Relaxed structures from a DFT study of As on C's site in SiC (P63mc)

They can include metastable forms and reference structures, such as a clean host or a free molecule. Learned potentials proposed many of the starting structures, and made any amorphous part.

A periodic cell (AsC47Si48, charge +1), relaxed in r2SCAN:
96
Lattice="0 0 10.0772 9.2335 5.3309 0 0 10.6619 0" pbc="T T T"
Si 4.612 2.663 0.002
Si 0.001 5.336 0.002
Si 4.621 7.994 0.002
C 1.567 2.719 1.888
C 4.609 2.661 1.89
C -0.001 5.338 1.89
C 3.078 5.33 1.878
C 6.093 5.329 1.888
As 9.229 5.33 1.86
C 1.571 7.944 1.888
C 4.622 7.993 1.89
C 7.664 8.051 1.888
C 3.137 10.66 1.888
C 6.154 10.661 1.879
C 7.661 13.274 1.889
Si 3.078 1.778 2.533
Si 4.57 4.434 2.519
Si 1.553 4.484 2.519
Si 3.104 7.073 2.519
Si 6.151 7.109 2.532
Si 4.658 9.766 2.519
Si 7.677 9.815 2.519
Si 6.125 12.403 2.519
Si 9.232 12.435 2.533
Si 7.458 4.306 2.612
Si 9.231 7.376 2.611
Si 1.769 9.639 2.611
C 3.07 1.774 4.423
C 4.605 4.437 4.412
C 1.538 4.454 4.412
C -0.001 7.114 4.423
C 3.087 7.101 4.412
C 6.16 7.104 4.422
C 4.626 9.768 4.412
C 7.692 9.785 4.412
C 6.145 12.432 4.412
C 7.659 4.422 4.46
C 9.232 7.147 4.46
C 1.572 9.754 4.46
Si -0.001 0 5.024
Si 4.613 2.663 5.043
Si -0.001 5.335 5.043
Si 3.077 5.331 5.046
Si 4.62 7.995 5.043
Si 6.155 10.662 5.047
Si 1.551 2.689 5.057
Si 6.129 5.33 5.057
Si 1.552 7.974 5.057
Si 7.681 8.019 5.057
Si 3.104 10.662 5.058
Si 7.681 13.304 5.057
C -0.001 0 6.923
C 1.545 2.682 6.926
C 4.615 2.665 6.928
C 0 5.332 6.928
C 3.077 5.331 6.93
C 6.137 5.328 6.925
C 1.55 7.983 6.925
C 4.618 7.996 6.929
C 7.688 8.012 6.926
C 3.095 10.66 6.926
C 6.156 10.662 6.931
C 7.684 13.313 6.926
Si 1.571 0.907 7.516
Si 7.663 6.237 7.514
Si 0 8.848 7.515
Si 0 3.56 7.557
Si 3.085 3.559 7.561
Si 6.152 3.551 7.557
Si 1.541 6.212 7.561
Si 4.609 6.222 7.562
Si 3.083 8.883 7.557
Si 6.15 8.89 7.561
Si 7.695 11.543 7.562
Si 4.625 11.553 7.561
C 1.573 0.909 9.398
C 7.661 6.239 9.397
C 0.001 8.846 9.398
C 0.001 3.559 9.452
C 3.082 3.557 9.452
C 6.153 3.552 9.453
C 1.541 6.216 9.453
C 4.614 6.221 9.453
C 3.083 8.884 9.452
C 6.153 8.888 9.453
C 7.695 11.547 9.453
C 4.622 11.553 9.453
Si 0 0 9.752
Si 1.54 2.679 10.067
Si 3.078 5.331 10.073
Si 6.143 5.325 10.067
Si 1.551 7.989 10.067
Si 7.694 8.009 10.067
Si 3.09 10.657 10.067
Si 6.156 10.662 10.073
Si 7.684 13.32 10.067

A periodic cell (AsC47Si48, charge +1), relaxed in r2SCAN:
96
Lattice="0 0 10.0772 9.2335 5.3309 0 0 10.6619 0" pbc="T T T"
Si 0.002 5.327 0
Si 3.089 5.338 0.003
Si 6.16 5.332 0
Si 1.542 7.984 0.003
Si 4.606 8.001 0.003
Si 3.076 10.664 0
Si 6.147 10.669 0.003
Si 4.629 13.332 0.003
Si 7.695 13.315 0.003
C 1.57 2.683 1.826
C 7.664 8.013 1.826
C 0 10.626 1.826
C 4.625 2.669 1.887
C 0.001 5.324 1.893
C 3.086 5.334 1.887
C 6.161 5.333 1.893
C 1.539 7.988 1.887
C 4.61 8.001 1.887
C 3.073 10.665 1.893
C 6.149 10.665 1.887
C 7.696 13.318 1.887
Si 9.232 7.107 2.22
Si 3.087 1.783 2.506
Si 1.549 4.447 2.506
Si 4.62 4.444 2.518
Si 0 7.101 2.518
Si 3.077 7.107 2.516
Si 6.144 7.113 2.507
Si 1.538 9.761 2.507
Si 4.611 9.775 2.518
Si 7.684 9.778 2.507
Si 6.155 12.438 2.516
Si 7.694 15.091 2.506
As 0 1.777 4.41
C 4.625 4.446 4.413
C 1.576 4.491 4.411
C 0.001 7.098 4.413
C 3.078 7.107 4.407
C 6.095 7.114 4.412
C 1.564 9.716 4.412
C 4.608 9.778 4.413
C 7.658 9.823 4.412
C 3.139 12.445 4.411
C 6.156 12.438 4.407
C 7.67 15.047 4.411
Si 0.002 5.332 5.042
Si 6.156 5.33 5.042
Si 3.11 5.364 5.039
Si 1.553 7.953 5.039
Si 4.574 8.007 5.039
Si 3.08 10.661 5.042
Si 6.125 10.694 5.039
Si 4.662 13.337 5.038
Si 7.683 13.283 5.039
Si 1.778 2.802 5.135
Si 7.458 8.133 5.136
Si 0.001 10.387 5.136
C 0.001 5.331 6.923
C 3.09 5.337 6.925
C 6.157 5.33 6.923
C 1.541 7.984 6.926
C 4.607 8.002 6.926
C 3.079 10.662 6.924
C 6.146 10.668 6.926
C 4.628 13.333 6.925
C 7.696 13.315 6.926
C 1.576 2.686 6.975
C 7.659 8.017 6.976
C 0.001 10.62 6.975
Si 0.002 3.568 7.557
Si 3.118 3.575 7.587
Si 1.547 6.212 7.562
Si 4.622 6.227 7.562
Si 7.684 6.212 7.557
Si 0.002 8.841 7.587
Si 3.071 8.884 7.562
Si 6.12 8.907 7.588
Si 1.552 11.544 7.557
Si 7.691 11.543 7.562
Si 4.615 11.559 7.562
Si 6.167 14.214 7.562
C 0.002 3.554 9.441
C 7.696 6.219 9.441
C 1.542 11.55 9.441
C 3.108 3.57 9.454
C 1.545 6.211 9.455
C 4.625 6.227 9.455
C 0.003 8.852 9.454
C 3.071 8.887 9.455
C 6.129 8.902 9.454
C 7.694 11.542 9.455
C 4.614 11.558 9.455
C 6.168 14.217 9.455
Si 1.566 2.681 10.029
Si 7.669 8.011 10.029
Si 0.001 10.631 10.029

A periodic cell (AsC91Si92, charge +1), relaxed in r2SCAN:
184
Lattice="1.5389 7.9964 10.0772 10.7724 7.9964 0 -9.2335 10.6619 0" pbc="T T T"
Si 6.153 5.337 0.006
Si -4.617 7.996 0
Si -1.543 7.986 0.01
Si 1.541 7.986 0.009
Si 4.616 7.997 -0.001
Si -3.079 10.659 0.003
Si -0.002 10.656 0.002
Si 3.075 10.659 -0.001
Si -4.618 13.329 0.003
Si -1.54 13.325 0.001
Si 1.541 13.325 -0.001
Si 4.624 13.323 0.005
Si 3.082 15.991 0
C 1.569 2.681 1.821
C 9.2 10.677 1.82
C 1.538 18.619 1.82
C -0.001 5.324 1.893
C 3.085 5.33 1.883
C -4.621 7.996 1.887
C -1.543 7.99 1.893
C 1.54 7.989 1.893
C 4.62 7.996 1.887
C 7.698 7.996 1.89
C -6.161 10.663 1.893
C -3.081 10.658 1.888
C -0.003 10.656 1.886
C 3.074 10.658 1.885
C 6.15 10.662 1.881
C -4.614 13.327 1.888
C -1.538 13.323 1.885
C 1.538 13.322 1.884
C 4.616 13.322 1.889
C 7.687 13.327 1.883
C -3.074 15.996 1.891
C 0.001 15.985 1.88
C 3.076 15.988 1.885
Si 10.771 9.771 2.205
Si -1.551 4.446 2.504
Si 1.549 4.447 2.505
Si -3.084 7.109 2.518
Si -0.001 7.105 2.52
Si 3.083 7.109 2.517
Si 6.156 7.108 2.52
Si -4.619 9.771 2.519
Si -1.541 9.769 2.518
Si 1.536 9.769 2.516
Si 4.61 9.773 2.514
Si 7.683 9.775 2.503
Si -6.146 12.442 2.509
Si -3.073 12.434 2.517
Si 0 12.433 2.515
Si 3.076 12.434 2.515
Si 6.151 12.437 2.516
Si -4.61 15.105 2.516
Si -1.539 15.097 2.515
Si 1.538 15.095 2.513
Si 4.617 15.098 2.515
Si -0.002 17.755 2.505
Si 3.078 17.756 2.508
C 1.578 4.497 4.411
C -0.003 7.104 4.412
C 3.091 7.128 4.41
C -4.627 9.775 4.412
C -1.544 9.77 4.41
C 1.528 9.769 4.409
C 4.593 9.777 4.408
C 7.629 9.775 4.409
C -6.09 12.445 4.413
C -3.054 12.427 4.41
C 0.004 12.431 4.408
C 3.075 12.432 4.409
C 6.15 12.437 4.412
C 9.192 12.492 4.41
C -4.604 15.107 4.412
C -1.549 15.079 4.409
C 1.538 15.089 4.41
C 4.626 15.081 4.409
C 7.678 15.126 4.411
C -0.028 17.705 4.411
C 3.104 17.707 4.413
C -3.074 17.772 4.414
As 1.539 20.433 4.411
Si -0.003 5.337 5.037
Si -1.544 7.997 5.031
Si 1.538 7.997 5.029
Si 4.622 8.007 5.034
Si -3.081 10.654 5.032
Si -0.006 10.656 5.029
Si 3.06 10.658 5.03
Si 6.104 10.664 5.036
Si -4.56 13.33 5.038
Si -1.53 13.312 5.033
Si 1.539 13.313 5.034
Si 4.612 13.316 5.035
Si 7.66 13.371 5.039
Si -0.021 15.939 5.04
Si 3.096 15.939 5.04
Si -6.12 16.035 5.036
Si -3.069 15.993 5.038
Si 6.145 15.999 5.037
Si -1.543 18.652 5.043
Si 4.62 18.655 5.044
Si 8.981 10.805 5.142
Si 1.538 18.366 5.146
Si 3.329 21.469 5.144
C 1.539 7.99 6.916
C -3.083 10.657 6.917
C -0.007 10.657 6.916
C 3.073 10.659 6.918
C 6.148 10.663 6.925
C -4.603 13.329 6.928
C -1.537 13.323 6.919
C 1.537 13.32 6.921
C 4.613 13.326 6.921
C 7.683 13.333 6.929
C 10.769 13.326 6.919
C -6.141 15.995 6.924
C -3.071 15.993 6.926
C -0.001 15.978 6.931
C 3.077 15.979 6.931
C 6.15 15.994 6.925
C 9.228 15.989 6.917
C -4.612 18.66 6.92
C -1.54 18.656 6.927
C 4.617 18.655 6.926
C 1.539 18.615 6.984
C -0.036 21.342 6.981
C 3.114 21.342 6.982
Si -0.005 8.879 7.54
Si 3.079 8.881 7.542
Si -1.548 11.549 7.541
Si 1.533 11.546 7.543
Si 4.612 11.553 7.546
Si -7.69 16.873 7.542
Si 7.662 11.568 7.599
Si -3.067 14.217 7.56
Si -0.001 14.202 7.561
Si 3.074 14.203 7.561
Si 6.145 14.221 7.561
Si 9.228 14.218 7.556
Si 1.538 16.841 7.603
Si -4.607 16.887 7.559
Si -1.536 16.876 7.563
Si 4.614 16.875 7.562
Si 7.691 16.88 7.554
Si -3.081 19.548 7.56
Si -0.012 19.538 7.568
Si 3.09 19.538 7.567
Si 6.159 19.545 7.558
Si 1.539 22.223 7.564
Si 4.653 22.227 7.598
C 3.079 8.881 9.434
C 1.535 11.547 9.435
C -1.559 11.556 9.426
C 4.629 11.557 9.43
C 7.693 16.88 9.449
C 10.769 16.876 9.432
C 6.15 19.546 9.45
C 1.538 22.206 9.449
C 3.079 24.854 9.426
C -3.077 14.218 9.452
C -0.002 14.208 9.455
C 3.077 14.208 9.455
C 6.155 14.219 9.453
C 9.233 14.212 9.45
C -4.615 16.883 9.453
C -1.536 16.879 9.455
C 1.538 16.864 9.478
C 4.613 16.878 9.454
C -3.077 19.549 9.454
C -0.002 19.544 9.454
C 3.076 19.544 9.452
C -1.547 22.219 9.473
C 4.63 22.213 9.472
Si 1.538 7.965 10.018
Si -0.028 10.671 10.018
Si 3.098 10.672 10.02
Si -1.545 13.325 10.07
Si 1.537 13.32 10.074
Si 4.621 13.327 10.072
Si 9.232 15.99 10.07
Si -4.617 18.659 10.074
Si 7.688 18.657 10.068
Si 1.539 23.982 10.069

A periodic cell (AsC47Si48, charge +1), relaxed in HSE06:
96
Lattice="0 0 10.0772 9.2335 5.3309 0 0 10.6619 0" pbc="T T T"
Si 0.001 5.328 -0.001
Si 3.089 5.339 0.003
Si 6.16 5.332 -0.001
Si 1.542 7.983 0.003
Si 4.606 8.001 0.003
Si 3.076 10.663 -0.001
Si 6.147 10.67 0.003
Si 4.63 13.332 0.003
Si 7.694 13.314 0.003
C 1.572 2.684 1.824
C 7.662 8.015 1.823
C 0 10.624 1.823
C 4.624 2.67 1.887
C 0 5.324 1.893
C 3.086 5.334 1.887
C 6.161 5.333 1.894
C 1.539 7.987 1.887
C 4.61 8.001 1.887
C 3.073 10.664 1.893
C 6.148 10.665 1.887
C 7.696 13.318 1.887
Si 9.232 7.107 2.201
Si 3.087 1.782 2.506
Si 1.549 4.447 2.506
Si 4.62 4.444 2.518
Si -0.001 7.101 2.518
Si 3.077 7.107 2.515
Si 6.145 7.113 2.506
Si 1.538 9.76 2.506
Si 4.611 9.775 2.518
Si 7.683 9.778 2.506
Si 6.155 12.438 2.515
Si 7.694 15.091 2.506
As 0.001 1.777 4.409
C 4.626 4.447 4.413
C 1.576 4.493 4.411
C 0 7.097 4.413
C 3.078 7.107 4.406
C 6.093 7.114 4.411
C 1.565 9.714 4.411
C 4.608 9.778 4.413
C 7.657 9.825 4.411
C 3.141 12.445 4.411
C 6.156 12.439 4.406
C 7.67 15.046 4.411
Si 0.001 5.331 5.042
Si 6.157 5.33 5.042
Si 3.111 5.364 5.039
Si 1.552 7.951 5.039
Si 4.573 8.008 5.039
Si 3.079 10.661 5.042
Si 6.124 10.695 5.039
Si 4.663 13.338 5.039
Si 7.683 13.283 5.039
Si 1.791 2.81 5.142
Si 7.445 8.141 5.142
Si 0.002 10.372 5.142
C 0.001 5.33 6.924
C 3.09 5.337 6.926
C 6.157 5.33 6.924
C 1.541 7.983 6.926
C 4.607 8.002 6.926
C 3.079 10.662 6.924
C 6.146 10.668 6.926
C 4.629 13.333 6.926
C 7.695 13.315 6.926
C 1.577 2.686 6.979
C 7.659 8.017 6.979
C 0.001 10.619 6.979
Si 0.002 3.568 7.558
Si 3.119 3.576 7.588
Si 1.547 6.212 7.562
Si 4.622 6.228 7.562
Si 7.684 6.212 7.558
Si 0.002 8.839 7.588
Si 3.071 8.883 7.562
Si 6.118 8.908 7.588
Si 1.553 11.543 7.558
Si 7.691 11.543 7.562
Si 4.615 11.559 7.562
Si 6.167 14.214 7.562
C 0.002 3.555 9.442
C 7.696 6.219 9.442
C 1.542 11.55 9.442
C 3.111 3.572 9.455
C 1.545 6.211 9.455
C 4.625 6.227 9.455
C 0.003 8.85 9.454
C 3.071 8.887 9.455
C 6.127 8.903 9.454
C 7.694 11.542 9.455
C 4.613 11.558 9.455
C 6.168 14.218 9.455
Si 1.568 2.681 10.026
Si 7.668 8.012 10.025
Si 0.001 10.63 10.025

A periodic cell (AsC47Si48, net moment 1 μB), relaxed in HSE06:
96
Lattice="0 0 10.0772 9.2335 5.3309 0 0 10.6619 0" pbc="T T T"
C 1.568 2.683 1.825
C 7.664 8.014 1.823
C 0 10.626 1.821
C 4.623 2.67 1.883
C 0 5.325 1.885
C 3.086 5.334 1.883
C 6.161 5.333 1.886
C 1.539 7.988 1.882
C 4.61 8.001 1.883
C 3.073 10.665 1.885
C 6.147 10.665 1.882
C 7.695 13.319 1.883
Si 9.231 7.107 2.231
Si 1.546 4.449 2.506
Si 4.621 4.445 2.517
Si -0.001 7.101 2.517
Si 3.076 7.107 2.519
Si 6.145 7.112 2.508
Si 1.539 9.762 2.506
Si 4.609 9.776 2.518
Si 7.684 9.78 2.506
Si 3.086 12.442 2.506
Si 6.154 12.438 2.519
Si 7.693 15.093 2.507
C 4.625 4.448 4.409
C 1.569 4.494 4.406
C 0 7.096 4.408
C 3.077 7.106 4.408
C 6.092 7.11 4.405
As 9.222 7.107 4.431
C 1.571 9.717 4.403
C 4.606 9.781 4.409
C 7.662 9.829 4.403
C 3.138 12.44 4.406
C 6.153 12.439 4.408
C 7.665 15.048 4.405
Si 6.155 5.33 5.037
Si 3.109 5.357 5.039
Si 1.547 7.958 5.039
Si 4.58 8.012 5.042
Si 3.076 10.661 5.038
Si 6.127 10.688 5.039
Si 9.231 10.662 5.037
Si 4.654 13.342 5.039
Si 7.689 13.287 5.041
Si 1.79 2.81 5.143
Si 7.427 8.154 5.147
Si 0.003 10.353 5.146
C 3.086 5.338 6.924
C 6.157 5.332 6.921
C 1.542 7.98 6.924
C 4.603 7.999 6.925
C 3.076 10.662 6.923
C 6.143 10.673 6.923
C 9.232 10.66 6.922
C 4.627 13.331 6.924
C 7.691 13.314 6.924
C 1.57 2.684 6.978
C 7.659 8.016 6.98
C -0.001 10.621 6.978
Si 0.002 3.559 7.553
Si 3.114 3.575 7.569
Si 1.548 6.212 7.558
Si 4.618 6.232 7.554
Si 7.691 6.217 7.556
Si 0.001 8.839 7.566
Si 3.072 8.878 7.555
Si 6.116 8.909 7.566
Si 1.544 11.549 7.551
Si 7.685 11.548 7.554
Si 4.616 11.561 7.559
Si 6.168 14.21 7.555
C 0.003 3.557 9.441
C 3.11 3.572 9.446
C 7.695 6.22 9.442
C 0.004 8.853 9.444
C 6.13 8.904 9.444
C 7.694 11.543 9.45
C 1.544 11.551 9.44
C 1.545 6.211 9.452
C 4.626 6.229 9.45
C 3.072 8.887 9.45
C 4.613 11.559 9.452
C 6.168 14.218 9.45
Si 1.566 2.682 10.023
Si 7.67 8.013 10.023
Si 0.002 10.632 10.021
Si 4.629 2.672 10.075
Si 0.001 5.329 10.07
Si 3.09 5.338 10.074
Si 6.159 5.333 10.071
Si 1.542 7.985 10.074
Si 4.608 8.004 10.074
Si 3.077 10.664 10.071
Si 6.147 10.669 10.073
Si 7.697 13.316 10.073

A periodic cell (AsC47Si48, charge +1), relaxed in DD-RSH-CAM:
96
Lattice="0 0 10.0772 9.2335 5.3309 0 0 10.6619 0" pbc="T T T"
Si 0.001 5.327 -0.001
Si 3.09 5.339 0.003
Si 6.16 5.332 -0.001
Si 1.542 7.983 0.003
Si 4.606 8.001 0.003
Si 3.076 10.664 -0.001
Si 6.146 10.67 0.003
Si 4.63 13.332 0.003
Si 7.694 13.314 0.003
C 1.572 2.684 1.823
C 7.661 8.015 1.822
C 0 10.623 1.822
C 4.624 2.67 1.887
C 0 5.324 1.893
C 3.086 5.334 1.887
C 6.161 5.333 1.894
C 1.539 7.987 1.887
C 4.61 8.001 1.887
C 3.073 10.664 1.893
C 6.148 10.665 1.887
C 7.696 13.318 1.887
Si 9.232 7.107 2.198
Si 3.087 1.782 2.506
Si 1.548 4.447 2.506
Si 4.62 4.444 2.518
Si -0.001 7.102 2.518
Si 3.077 7.107 2.516
Si 6.145 7.113 2.506
Si 1.538 9.76 2.506
Si 4.611 9.775 2.518
Si 7.683 9.778 2.506
Si 6.155 12.438 2.516
Si 7.694 15.091 2.506
As 0.001 1.777 4.409
C 4.626 4.447 4.413
C 1.577 4.494 4.411
C 0 7.097 4.413
C 3.078 7.107 4.406
C 6.092 7.114 4.411
C 1.566 9.713 4.411
C 4.608 9.778 4.413
C 7.656 9.826 4.411
C 3.142 12.444 4.411
C 6.156 12.439 4.406
C 7.669 15.046 4.411
Si 0.001 5.331 5.042
Si 6.157 5.33 5.042
Si 3.111 5.364 5.038
Si 1.553 7.95 5.038
Si 4.572 8.008 5.038
Si 3.079 10.661 5.042
Si 6.123 10.695 5.038
Si 4.663 13.338 5.038
Si 7.683 13.282 5.038
Si 1.793 2.811 5.143
Si 7.443 8.142 5.143
Si 0.002 10.37 5.143
C 0.001 5.331 6.924
C 3.09 5.337 6.926
C 6.157 5.33 6.924
C 1.541 7.983 6.926
C 4.607 8.002 6.926
C 3.079 10.661 6.924
C 6.146 10.668 6.926
C 4.629 13.333 6.926
C 7.695 13.315 6.926
C 1.578 2.687 6.98
C 7.658 8.017 6.98
C 0.001 10.618 6.98
Si 0.002 3.568 7.558
Si 3.12 3.577 7.588
Si 1.547 6.212 7.562
Si 4.622 6.228 7.562
Si 7.684 6.212 7.558
Si 0.002 8.839 7.588
Si 3.071 8.883 7.562
Si 6.118 8.908 7.588
Si 1.553 11.543 7.558
Si 7.691 11.543 7.562
Si 4.615 11.559 7.562
Si 6.167 14.214 7.562
C 0.002 3.555 9.442
C 7.696 6.219 9.442
C 1.542 11.55 9.442
C 3.111 3.572 9.455
C 1.545 6.21 9.455
C 4.625 6.227 9.455
C 0.003 8.849 9.455
C 3.071 8.887 9.455
C 6.127 8.903 9.454
C 7.694 11.541 9.455
C 4.613 11.558 9.455
C 6.168 14.218 9.455
Si 1.569 2.682 10.025
Si 7.668 8.013 10.024
Si 0.001 10.629 10.024

A periodic cell (AsC47Si48, net moment 1 μB), relaxed in DD-RSH-CAM:
96
Lattice="0 0 10.0772 9.2335 5.3309 0 0 10.6619 0" pbc="T T T"
C 1.569 2.684 1.823
C 7.663 8.015 1.822
C 0 10.625 1.82
C 4.623 2.67 1.884
C 0 5.325 1.885
C 3.086 5.334 1.883
C 6.161 5.333 1.886
C 1.539 7.988 1.883
C 4.61 8.001 1.883
C 3.072 10.664 1.885
C 6.147 10.666 1.882
C 7.695 13.319 1.883
Si 9.231 7.107 2.225
Si 1.546 4.449 2.506
Si 4.621 4.445 2.517
Si 3.076 7.107 2.52
Si 6.145 7.112 2.508
Si 1.538 9.762 2.506
Si 4.609 9.776 2.518
Si 7.684 9.78 2.506
Si 3.086 12.442 2.506
Si 6.154 12.438 2.52
Si 9.232 12.432 2.517
Si 7.693 15.093 2.507
C 4.625 4.448 4.409
C 1.57 4.495 4.406
C 0 7.096 4.408
C 3.077 7.106 4.409
C 6.09 7.11 4.406
As 9.223 7.108 4.431
C 1.571 9.716 4.403
C 4.606 9.781 4.41
C 7.661 9.83 4.403
C 3.139 12.44 4.406
C 6.153 12.44 4.409
C 7.664 15.047 4.406
Si 6.155 5.33 5.037
Si 3.109 5.357 5.039
Si 1.547 7.957 5.039
Si 4.579 8.012 5.041
Si 3.076 10.661 5.038
Si 6.127 10.688 5.039
Si 9.231 10.662 5.038
Si 4.655 13.342 5.039
Si 7.688 13.286 5.041
Si 1.794 2.812 5.144
Si 7.425 8.155 5.148
Si 0.003 10.351 5.147
C 3.086 5.338 6.924
C 6.157 5.331 6.921
C 1.542 7.98 6.923
C 4.603 7.999 6.925
C 3.076 10.661 6.923
C 6.143 10.673 6.923
C 9.231 10.66 6.922
C 4.627 13.331 6.924
C 7.69 13.314 6.924
C 1.571 2.684 6.979
C 7.658 8.017 6.981
C -0.001 10.62 6.979
Si 0.003 3.559 7.552
Si 3.114 3.575 7.57
Si 1.548 6.212 7.559
Si 4.618 6.232 7.555
Si 7.691 6.216 7.556
Si 0.001 8.838 7.567
Si 3.072 8.878 7.555
Si 6.115 8.909 7.567
Si 1.544 11.549 7.551
Si 7.685 11.548 7.554
Si 4.616 11.561 7.559
Si 6.168 14.21 7.555
C 0.003 3.558 9.44
C 3.111 3.573 9.446
C 7.695 6.22 9.442
C 0.004 8.852 9.444
C 6.13 8.904 9.444
C 1.544 11.551 9.439
C 1.545 6.211 9.452
C 4.626 6.229 9.45
C 3.072 8.887 9.45
C 7.694 11.543 9.45
C 4.613 11.559 9.453
C 6.169 14.218 9.451
Si 1.567 2.682 10.022
Si 7.669 8.013 10.022
Si 0.002 10.632 10.02
Si 4.629 2.672 10.075
Si 0.001 5.329 10.07
Si 3.09 5.339 10.074
Si 6.159 5.333 10.071
Si 1.542 7.985 10.074
Si 4.608 8.004 10.074
Si 3.077 10.664 10.071
Si 6.147 10.669 10.073
Si 7.697 13.316 10.073
